Relaxed point defects in Sr6MgCu22 (Fm-3m)

Each is one defect in a periodic cell, named by the atoms that it adds and removes. Nearby atoms may have rearranged, and its site needn't be the most stable one. Unless it was free, the lattice is the bulk crystal's, which may come from another functional.

One interstitial H atom (Cu22HMgSr6), relaxed in r2SCAN with the lattice free:
30
Lattice="6.2913 0 -6.2913 -6.2913 -6.2913 0 0 6.2913 -6.2913" pbc="T T T"
Cu 2.279 2.248 -10.342
Cu 4.074 4.044 -10.342
Sr 0.031 0 -9.884
Cu -3.115 0 -9.445
Cu 0.031 3.146 -9.445
Cu 4.074 2.248 -8.547
Cu 2.279 4.044 -8.547
Cu -1.654 -1.685 -7.984
Cu 1.716 -1.685 -7.984
Cu -1.654 1.685 -7.984
Cu 1.716 1.685 -7.984
Sr 0.031 -3.584 -6.299
Cu -3.115 -3.145 -6.299
H -6.261 0 -6.299
Sr -3.554 0 -6.299
Mg 0.031 0 -6.299
Sr 3.615 0 -6.299
Cu -3.115 3.146 -6.299
Sr 0.031 3.585 -6.299
Cu -1.654 -1.685 -4.614
Cu 1.716 -1.685 -4.614
Cu -1.654 1.685 -4.614
Cu 1.716 1.685 -4.614
Cu -2.217 -4.043 -4.051
Cu -4.013 -2.248 -4.051
Cu -6.261 -3.145 -3.153
Cu -3.115 0 -3.153
Sr 0.031 0 -2.714
Cu -4.013 -4.043 -2.256
Cu -2.217 -2.248 -2.256
